Relaxed structures: CrSeBr

Sheets with different numbers of (001) layers were taken from layered CrSeBr, stacked as in the bulk. Indices refer to the conventional cell of the ordered crystal (Pmmn). Each sheet stands free in vacuum, and its atoms and in-plane lattice relaxed.

CrSeBr (Pmmn), spin-polarized, relaxed in LDA (GPAW):
{"group": "Pmmn", "origin": 2, "cell": {"a": 3.54, "b": 4.89, "c": 7.623}, "sites": [["Br", "2b", 0.25, 0.75, 0.3657], ["Cr", "2a", 0.25, 0.25, 0.8598], ["Se", "2b", 0.25, 0.75, 0.9167]]}

CrSeBr (Pmmn), spin-polarized, relaxed in r2SCAN+rVV10 (our DFT code):
{"group": "Pmmn", "origin": 2, "cell": {"a": 3.615, "b": 5.029, "c": 7.789}, "sites": [["Br", "2b", 0.25, 0.75, 0.3612], ["Cr", "2a", 0.25, 0.25, 0.8631], ["Se", "2b", 0.25, 0.75, 0.9134]]}

A sheet of CrSeBr (Pmmn), 1 layer, spin-polarized, relaxed in rVV10 (VASP):
6
Lattice="5.0683 0 0 0 3.6519 0 0 0 18.7089" pbc="T T F"
Br 0 1.826 6.466
Cr 0 0 8.247
Se 2.534 0 8.698
Se 0 1.826 10.011
Cr 2.534 1.826 10.462
Br 2.534 0 12.242

A sheet of CrSeBr (Pmmn), 1 layer, spin-polarized, relaxed in LDA (GPAW):
6
Lattice="4.8764 0 0 0 3.526 0 0 0 18.7089" pbc="T T F"
Br 0 1.763 6.548
Cr 0 0 8.277
Se 2.438 0 8.725
Se 0 1.763 9.984
Cr 2.438 1.763 10.432
Br 2.438 0 12.161

A sheet of CrSeBr (Pmmn), 1 layer, spin-polarized, relaxed in r2SCAN+rVV10 (our DFT code):
6
Lattice="5.014 0 0 0 3.603 0 0 0 18.7089" pbc="T T F"
Br 0 1.802 6.516
Cr 0 0 8.275
Se 2.507 0 8.69
Se 0 1.802 10.019
Cr 2.507 1.802 10.434
Br 2.507 0 12.193

A sheet of CrSeBr (Pmmn), 2 layers, spin-polarized, relaxed in rVV10 (VASP):
12
Lattice="5.0769 0 0 0 3.6581 0 0 0 26.474" pbc="T T F"
Br 0 1.829 6.436
Cr 0 0 8.215
Se 2.538 0 8.657
Se 0 1.829 9.98
Cr 2.538 1.829 10.417
Br 2.538 0 12.188
Br 0 1.829 14.286
Cr 0 0 16.057
Se 2.538 0 16.494
Se 0 1.829 17.817
Cr 2.538 1.829 18.259
Br 2.538 0 20.038

A sheet of CrSeBr (Pmmn), 2 layers, spin-polarized, relaxed in LDA (GPAW):
12
Lattice="4.8822 0 0 0 3.5313 0 0 0 26.474" pbc="T T F"
Br 0 1.766 6.59
Cr 0 0 8.316
Se 2.441 0 8.76
Se 0 1.766 10.024
Cr 2.441 1.766 10.466
Br 2.441 0 12.19
Br 0 1.766 14.284
Cr 0 0 16.008
Se 2.441 0 16.45
Se 0 1.766 17.714
Cr 2.441 1.766 18.158
Br 2.441 0 19.884

A sheet of CrSeBr (Pmmn), 2 layers, spin-polarized, relaxed in r2SCAN+rVV10 (our DFT code):
12
Lattice="5.0212 0 0 0 3.6082 0 0 0 26.474" pbc="T T F"
Br 0 1.804 6.482
Cr 0 0 8.239
Se 2.511 0 8.646
Se 0 1.804 9.983
Cr 2.511 1.804 10.386
Br 2.511 0 12.137
Br 0 1.804 14.337
Cr 0 0 16.088
Se 2.511 0 16.491
Se 0 1.804 17.828
Cr 2.511 1.804 18.235
Br 2.511 0 19.992
